Relaxed structures from a DFT study of S on As's site at the As core of the Lomer edge dislocation in GaAs (F-43m)

They can include metastable forms and reference structures, such as a clean host or a free molecule. Learned potentials proposed many of the starting structures, and made any amorphous part.

The defect in the dipole's cell (As279Ga280S, charge -1), relaxed in r2SCAN:
560
Lattice="19.9079 -20.1493 -2.0116 19.9108 20.1493 1.9971 0 0 16.0337" pbc="T T T"
Ga 19.934 -18.001 -0.009
As 22.033 -16.566 -0.01
As 18.065 -16.49 -0.007
Ga 24.435 -12.289 -0.011
Ga 20.453 -12.239 -0.007
Ga 16.551 -12.139 -0.007
Ga 12.631 -11.963 -0.005
As 26.511 -10.895 -0.012
As 18.536 -10.751 -0.008
As 22.463 -10.805 -0.008
As 10.615 -10.666 -0.004
As 14.642 -10.675 -0.006
Ga 8.631 -6.67 -0.003
Ga 12.599 -6.67 -0.005
Ga 16.501 -6.563 -0.006
Ga 20.377 -6.472 -0.008
Ga 24.393 -6.465 -0.009
Ga 28.487 -6.396 -0.011
Ga 32.564 -6.396 -0.012
As 10.615 -5.361 -0.004
As 6.725 -5.222 -0.003
As 14.506 -5.223 -0.005
As 18.359 -5.038 -0.007
As 22.327 -5.025 -0.009
As 26.371 -4.978 -0.008
As 34.678 -4.977 -0.015
As 30.525 -4.879 -0.012
Ga 9.399 -1.236 -0.004
Ga 11.834 -1.238 -0.004
Ga 5.55 -0.821 -0.002
Ga 15.681 -0.821 -0.006
Ga 1.538 -0.738 0
Ga 19.695 -0.739 -0.007
Ga 23.733 -0.698 -0.005
Ga 37.319 -0.696 -0.015
Ga 27.777 -0.627 -0.001
Ga 33.271 -0.628 -0.002
As 19.551 -19.401 1.996
Ga 18.31 -15.084 1.998
Ga 22.259 -15.143 1.994
As 20.34 -13.66 1.997
As 24.346 -13.742 1.993
As 16.484 -13.515 1.997
Ga 18.536 -9.357 1.997
Ga 22.467 -9.36 1.996
Ga 26.506 -9.406 1.993
Ga 10.615 -9.323 2.002
Ga 14.627 -9.331 2.001
As 8.604 -8.014 2.001
As 12.625 -8.013 1.999
As 16.58 -7.934 1.999
As 20.477 -7.898 1.996
As 24.475 -7.927 1.995
As 28.507 -7.893 1.993
Ga 10.615 -4.028 2.001
Ga 6.843 -3.86 2.002
Ga 14.389 -3.861 2
Ga 18.165 -3.623 1.998
Ga 22.137 -3.593 1.995
Ga 26.232 -3.519 1.997
Ga 34.817 -3.518 1.99
Ga 30.525 -3.379 1.993
As 8.791 -2.511 2
As 12.44 -2.514 2.001
As 5.118 -2.214 2.002
As 16.114 -2.214 1.999
As 20.052 -2.145 1.997
As 24.064 -2.118 1.998
As 36.986 -2.116 1.988
As 28.223 -2.012 1.994
As 32.825 -2.011 1.994
Ga 8.181 1.908 2.002
Ga 13.052 1.908 1.999
Ga 4.048 2.1 2.004
Ga 17.185 2.1 1.997
Ga 21.208 2.147 1.998
Ga 25.13 2.215 1.995
Ga 35.922 2.215 1.992
Ga 28.79 2.664 1.996
Ga 32.258 2.664 1.987
As 10.616 3.102 2
As 6.237 3.466 2.002
As 14.996 3.465 1.999
As 19.108 3.583 1.999
As 23.076 3.659 1.996
As 26.791 3.952 1.995
As 34.258 3.95 1.99
S 30.524 4.247 1.993
Ga 8.602 7.712 2.001
Ga 12.632 7.713 2
Ga 16.707 7.86 2
Ga 20.688 7.91 1.996
Ga 24.589 8.011 1.996
Ga 28.509 8.186 1.994
As 10.617 9.234 2
As 14.631 9.254 2.001
As 18.678 9.344 1.997
As 22.604 9.4 1.997
As 26.498 9.474 1.995
Ga 24.641 13.588 1.995
Ga 16.749 13.685 1.999
Ga 20.765 13.678 1.997
As 18.815 15.125 1.998
As 22.782 15.112 1.996
Ga 19.953 -18.001 4
As 22.046 -16.565 3.998
As 18.091 -16.491 4.003
Ga 24.435 -12.289 3.998
Ga 20.452 -12.24 4.001
Ga 16.549 -12.141 4.004
Ga 12.617 -11.995 3.998
As 26.51 -10.895 3.997
As 18.535 -10.752 4.001
As 22.462 -10.805 4
As 10.615 -10.676 4
As 14.628 -10.694 3.994
Ga 8.631 -6.672 4.007
Ga 12.599 -6.672 4.005
Ga 16.501 -6.563 4.004
Ga 20.377 -6.472 4.001
Ga 24.393 -6.465 3.999
Ga 28.487 -6.397 3.998
Ga 32.564 -6.397 3.997
As 10.615 -5.362 4.005
As 6.726 -5.223 4.006
As 14.506 -5.224 4.004
As 18.359 -5.038 4.002
As 22.327 -5.025 4
As 26.371 -4.978 4.001
As 34.679 -4.977 3.994
As 30.525 -4.879 3.998
Ga 9.399 -1.237 4.005
Ga 11.834 -1.239 4.005
Ga 5.551 -0.821 4.007
Ga 15.681 -0.821 4.003
Ga 1.538 -0.739 4.008
Ga 19.694 -0.74 4.001
Ga 23.733 -0.697 4.001
Ga 37.32 -0.696 3.991
Ga 27.779 -0.625 3.988
Ga 33.27 -0.623 3.988
As 7.748 0.528 4.006
As 13.483 0.528 4.004
As 3.676 0.697 4.009
As 17.556 0.697 4.002
As 21.59 0.747 4.004
As 25.609 0.843 4.001
As 35.443 0.844 3.998
As 29.284 1.349 4.002
As 31.764 1.349 3.994
Ga 10.617 4.629 4.004
Ga 6.404 4.909 4.006
Ga 14.829 4.908 4.003
Ga 18.883 5.006 4.003
Ga 22.831 5.065 4.001
Ga 26.66 5.3 4.014
Ga 34.39 5.299 4.008
Ga 30.525 5.574 4.008
As 8.583 6.207 4.005
As 12.65 6.207 4.004
As 16.796 6.407 4.004
As 20.802 6.49 4
As 24.656 6.635 4.001
As 28.512 6.816 3.973
As 32.538 6.816 3.972
Ga 10.617 10.74 4.005
Ga 14.637 10.743 4.005
Ga 18.674 10.79 4.001
Ga 22.605 10.794 4.001
Ga 26.514 10.819 4.001
As 16.667 12.223 4.002
As 24.562 12.217 4
As 12.635 12.257 4.004
As 20.664 12.252 4.001
Ga 22.977 16.526 4
Ga 19.006 16.557 4.003
As 21.09 18.005 4.001
As 19.555 -19.401 6.004
Ga 18.312 -15.082 6.007
Ga 22.262 -15.142 6.003
As 20.343 -13.658 6.006
As 24.348 -13.741 6.002
As 16.483 -13.518 6.006
Ga 18.535 -9.358 6.005
Ga 22.466 -9.36 6.004
Ga 26.506 -9.406 6.001
Ga 10.615 -9.333 6.009
Ga 14.622 -9.342 6.002
As 8.606 -8.02 6.008
As 12.624 -8.019 6.006
As 16.574 -7.941 6.004
As 20.476 -7.898 6.005
As 24.474 -7.927 6.003
As 28.507 -7.892 6.002
Ga 10.615 -4.03 6.01
Ga 6.843 -3.861 6.01
Ga 14.389 -3.862 6.008
Ga 18.164 -3.624 6.007
Ga 22.137 -3.592 6.003
Ga 26.236 -3.513 6.001
Ga 34.813 -3.512 5.994
Ga 30.525 -3.372 5.999
As 8.792 -2.513 6.009
As 12.44 -2.515 6.009
As 5.118 -2.214 6.011
As 16.113 -2.214 6.007
As 20.051 -2.145 6.005
As 24.065 -2.115 6.006
As 36.985 -2.114 5.996
As 28.225 -2.001 5.996
As 32.823 -2 5.995
Ga 8.185 1.909 6.01
Ga 13.048 1.909 6.008
Ga 4.057 2.1 6.012
Ga 17.176 2.1 6.006
Ga 21.188 2.147 6.008
Ga 25.095 2.213 6.009
Ga 35.956 2.213 6.005
Ga 28.776 2.67 6.017
Ga 32.272 2.67 6.009
As 10.616 3.102 6.009
As 6.243 3.466 6.01
As 14.99 3.466 6.007
As 19.096 3.584 6.008
As 23.05 3.658 6.006
As 26.757 3.929 6.011
As 34.292 3.927 6.006
As 30.524 4.256 5.994
Ga 8.602 7.713 6.009
Ga 12.632 7.713 6.008
Ga 16.707 7.86 6.008
Ga 20.689 7.91 6.005
Ga 24.59 8.01 6.007
Ga 28.523 8.154 5.997
As 10.617 9.234 6.009
As 14.631 9.254 6.009
As 18.679 9.344 6.005
As 22.606 9.399 6.005
As 26.512 9.456 5.995
Ga 24.641 13.587 6.005
Ga 16.749 13.685 6.007
Ga 20.765 13.677 6.006
As 18.815 15.125 6.006
As 22.782 15.112 6.005
Ga 19.954 -18.001 8.007
As 22.047 -16.565 8.006
As 18.091 -16.491 8.01
Ga 24.436 -12.288 8.006
Ga 20.454 -12.238 8.01
Ga 16.551 -12.139 8.01
Ga 12.63 -11.981 8.012
As 26.511 -10.895 8.006
As 18.537 -10.751 8.01
As 22.464 -10.804 8.009
As 10.615 -10.677 8.013
As 14.637 -10.683 8.011
Ga 8.632 -6.677 8.014
Ga 12.599 -6.677 8.012
Ga 16.497 -6.571 8.011
Ga 20.376 -6.472 8.008
Ga 24.394 -6.463 8.006
Ga 28.486 -6.394 8.006
Ga 32.564 -6.394 8.005
As 10.615 -5.366 8.013
As 6.727 -5.226 8.014
As 14.504 -5.227 8.012
As 18.355 -5.043 8.01
As 22.326 -5.025 8.007
As 26.372 -4.974 8.007
As 34.678 -4.973 7.999
As 30.525 -4.875 8.004
Ga 9.399 -1.237 8.013
Ga 11.834 -1.239 8.013
Ga 5.553 -0.821 8.015
Ga 15.679 -0.821 8.011
Ga 1.541 -0.739 8.017
Ga 19.691 -0.739 8.009
Ga 23.731 -0.697 8.011
Ga 37.321 -0.696 8.001
Ga 27.787 -0.629 8.006
Ga 33.262 -0.628 8.006
As 7.75 0.528 8.014
As 13.481 0.528 8.012
As 3.679 0.697 8.016
As 17.553 0.697 8.01
As 21.586 0.747 8.012
As 25.607 0.839 8.009
As 35.445 0.84 8.006
As 29.278 1.331 8.011
As 31.77 1.33 8.003
Ga 10.617 4.629 8.013
Ga 6.406 4.909 8.014
Ga 14.827 4.909 8.011
Ga 18.879 5.007 8.012
Ga 22.828 5.067 8.01
Ga 26.669 5.304 8.013
Ga 34.381 5.303 8.008
Ga 30.525 5.574 8.005
As 8.584 6.208 8.014
As 12.649 6.208 8.012
As 16.793 6.408 8.013
As 20.798 6.491 8.009
As 24.657 6.633 8.01
As 28.514 6.829 8.006
As 32.537 6.829 8.004
Ga 10.617 10.741 8.013
Ga 14.637 10.744 8.013
Ga 18.675 10.79 8.01
Ga 22.606 10.793 8.009
Ga 26.519 10.807 8.002
As 16.667 12.223 8.011
As 24.567 12.21 8.005
As 12.635 12.257 8.013
As 20.665 12.252 8.009
Ga 22.978 16.525 8.01
Ga 19.005 16.558 8.01
As 21.091 18.004 8.01
As 19.555 -19.402 10.011
Ga 18.312 -15.082 10.013
Ga 22.262 -15.142 10.011
As 20.343 -13.658 10.014
As 24.348 -13.741 10.01
As 16.483 -13.517 10.013
Ga 18.536 -9.357 10.014
Ga 22.467 -9.358 10.013
Ga 26.506 -9.404 10.01
Ga 10.615 -9.332 10.017
Ga 14.622 -9.342 10.021
As 8.606 -8.019 10.02
As 12.624 -8.019 10.018
As 16.575 -7.94 10.018
As 20.476 -7.897 10.013
As 24.476 -7.924 10.012
As 28.507 -7.89 10.01
Ga 10.615 -4.03 10.016
Ga 6.843 -3.862 10.017
Ga 14.389 -3.863 10.015
Ga 18.164 -3.625 10.013
Ga 22.136 -3.593 10.012
Ga 26.235 -3.518 10.013
Ga 34.815 -3.516 10.006
Ga 30.525 -3.376 10.01
As 8.792 -2.513 10.016
As 12.44 -2.515 10.017
As 5.119 -2.214 10.018
As 16.112 -2.214 10.015
As 20.05 -2.146 10.013
As 24.064 -2.118 10.015
As 36.986 -2.116 10.005
As 28.223 -2.012 10.01
As 32.825 -2.011 10.009
Ga 8.185 1.909 10.018
Ga 13.047 1.909 10.016
Ga 4.058 2.1 10.02
Ga 17.175 2.1 10.014
Ga 21.187 2.148 10.015
Ga 25.098 2.215 10.012
Ga 35.953 2.215 10.008
Ga 28.785 2.673 10.014
Ga 32.264 2.671 10.006
As 10.616 3.102 10.017
As 6.243 3.466 10.018
As 14.989 3.466 10.016
As 19.094 3.584 10.016
As 23.049 3.658 10.013
As 26.762 3.928 10.012
As 34.288 3.926 10.007
As 30.525 4.266 10.01
Ga 8.602 7.713 10.018
Ga 12.632 7.713 10.017
Ga 16.706 7.861 10.017
Ga 20.687 7.912 10.013
Ga 24.589 8.01 10.013
Ga 28.511 8.168 10.011
As 10.617 9.235 10.018
As 14.631 9.254 10.018
As 18.677 9.345 10.014
As 22.604 9.399 10.014
As 26.503 9.467 10.012
Ga 24.646 13.58 10.012
Ga 16.748 13.687 10.014
Ga 20.765 13.677 10.014
As 18.816 15.125 10.014
As 22.786 15.107 10.012
Ga 19.953 -18.002 12.015
As 22.045 -16.565 12.015
As 18.091 -16.491 12.017
Ga 24.435 -12.289 12.015
Ga 20.452 -12.239 12.018
Ga 16.55 -12.14 12.015
Ga 12.618 -11.995 12.026
As 26.51 -10.895 12.013
As 18.535 -10.751 12.018
As 22.463 -10.805 12.017
As 10.615 -10.676 12.025
As 14.628 -10.693 12.028
Ga 8.631 -6.672 12.021
Ga 12.599 -6.671 12.019
Ga 16.501 -6.563 12.018
Ga 20.377 -6.471 12.018
Ga 24.395 -6.462 12.017
Ga 28.487 -6.394 12.015
Ga 32.564 -6.394 12.014
As 10.615 -5.362 12.021
As 6.725 -5.223 12.022
As 14.506 -5.224 12.02
As 18.359 -5.037 12.018
As 22.327 -5.024 12.017
As 26.372 -4.974 12.02
As 34.677 -4.973 12.013
As 30.525 -4.875 12.015
Ga 9.399 -1.237 12.02
Ga 11.834 -1.239 12.021
Ga 5.552 -0.822 12.023
Ga 15.679 -0.821 12.019
Ga 1.54 -0.74 12.024
Ga 19.691 -0.74 12.017
Ga 23.731 -0.697 12.018
Ga 37.32 -0.696 12.008
Ga 27.787 -0.629 12.014
Ga 33.262 -0.628 12.013
As 7.749 0.528 12.022
As 13.482 0.528 12.02
As 3.678 0.697 12.024
As 17.553 0.697 12.017
As 21.586 0.747 12.018
As 25.607 0.839 12.014
As 35.445 0.84 12.011
As 29.278 1.332 12.016
As 31.77 1.331 12.009
Ga 10.617 4.629 12.021
Ga 6.406 4.909 12.023
Ga 14.827 4.909 12.02
Ga 18.879 5.007 12.02
Ga 22.828 5.067 12.015
Ga 26.669 5.304 12.011
Ga 34.381 5.303 12.006
Ga 30.526 5.573 12.015
As 8.584 6.208 12.022
As 12.649 6.208 12.021
As 16.793 6.407 12.021
As 20.798 6.491 12.017
As 24.657 6.633 12.016
As 28.514 6.829 12.016
As 32.537 6.829 12.014
Ga 10.617 10.742 12.022
Ga 14.636 10.745 12.022
Ga 18.674 10.792 12.019
Ga 22.605 10.794 12.018
Ga 26.519 10.807 12.021
As 16.666 12.226 12.019
As 24.567 12.21 12.019
As 12.635 12.259 12.021
As 20.665 12.253 12.018
Ga 22.979 16.525 12.016
Ga 19.006 16.557 12.019
As 21.092 18.004 12.017
As 19.55 -19.401 14.019
Ga 18.31 -15.084 14.022
Ga 22.259 -15.143 14.02
As 20.34 -13.66 14.022
As 24.346 -13.742 14.019
As 16.484 -13.515 14.022
Ga 18.536 -9.357 14.021
Ga 22.467 -9.359 14.021
Ga 26.506 -9.405 14.018
Ga 10.615 -9.323 14.023
Ga 14.627 -9.33 14.022
As 8.604 -8.014 14.026
As 12.625 -8.013 14.024
As 16.58 -7.933 14.023
As 20.477 -7.897 14.022
As 24.475 -7.926 14.02
As 28.507 -7.892 14.018
Ga 10.615 -4.028 14.025
Ga 6.843 -3.86 14.026
Ga 14.389 -3.861 14.024
Ga 18.165 -3.623 14.023
Ga 22.138 -3.592 14.021
Ga 26.236 -3.513 14.025
Ga 34.813 -3.512 14.018
Ga 30.525 -3.372 14.021
As 8.791 -2.511 14.025
As 12.44 -2.514 14.026
As 5.118 -2.213 14.027
As 16.114 -2.213 14.023
As 20.052 -2.144 14.022
As 24.065 -2.115 14.024
As 36.985 -2.114 14.014
As 28.226 -2.001 14.024
As 32.823 -2.001 14.023
Ga 8.184 1.908 14.026
Ga 13.049 1.908 14.024
Ga 4.056 2.099 14.028
Ga 17.176 2.099 14.022
Ga 21.189 2.146 14.022
Ga 25.096 2.213 14.015
Ga 35.956 2.213 14.011
Ga 28.776 2.671 14.011
Ga 32.272 2.671 14.003
As 10.616 3.102 14.026
As 6.242 3.466 14.027
As 14.99 3.466 14.024
As 19.096 3.584 14.024
As 23.05 3.658 14.019
As 26.757 3.929 14.014
As 34.292 3.928 14.009
As 30.524 4.256 14.027
Ga 8.602 7.713 14.026
Ga 12.632 7.713 14.025
Ga 16.707 7.86 14.025
Ga 20.689 7.911 14.021
Ga 24.59 8.01 14.019
Ga 28.523 8.155 14.024
As 10.617 9.235 14.025
As 14.631 9.254 14.026
As 18.678 9.345 14.022
As 22.605 9.399 14.022
As 26.512 9.456 14.029
Ga 24.641 13.588 14.019
Ga 16.748 13.688 14.025
Ga 20.764 13.678 14.023
As 18.815 15.126 14.024
As 22.782 15.112 14.021
As 7.748 0.528 16.031
As 13.483 0.528 16.028
As 3.676 0.697 16.033
As 17.556 0.697 16.026
As 21.591 0.747 16.027
As 25.61 0.843 16.022
As 35.442 0.844 16.019
As 29.283 1.347 16.025
As 31.765 1.346 16.017
Ga 10.617 4.629 16.03
Ga 6.404 4.908 16.031
Ga 14.829 4.908 16.028
Ga 18.882 5.006 16.029
Ga 22.831 5.065 16.024
Ga 26.659 5.3 16.011
Ga 34.391 5.299 16.006
Ga 30.525 5.575 16.013
As 8.583 6.207 16.03
As 12.65 6.207 16.029
As 16.796 6.407 16.029
As 20.801 6.49 16.026
As 24.655 6.635 16.025
As 28.512 6.816 16.048
As 32.539 6.816 16.047
Ga 10.617 10.741 16.03
Ga 14.636 10.744 16.03
Ga 18.674 10.79 16.027
Ga 22.605 10.794 16.026
Ga 26.513 10.819 16.022
As 16.666 12.224 16.028
As 24.561 12.217 16.024
As 12.635 12.257 16.029
As 20.664 12.253 16.026
Ga 22.977 16.527 16.025
Ga 19.004 16.559 16.028
As 21.09 18.005 16.027
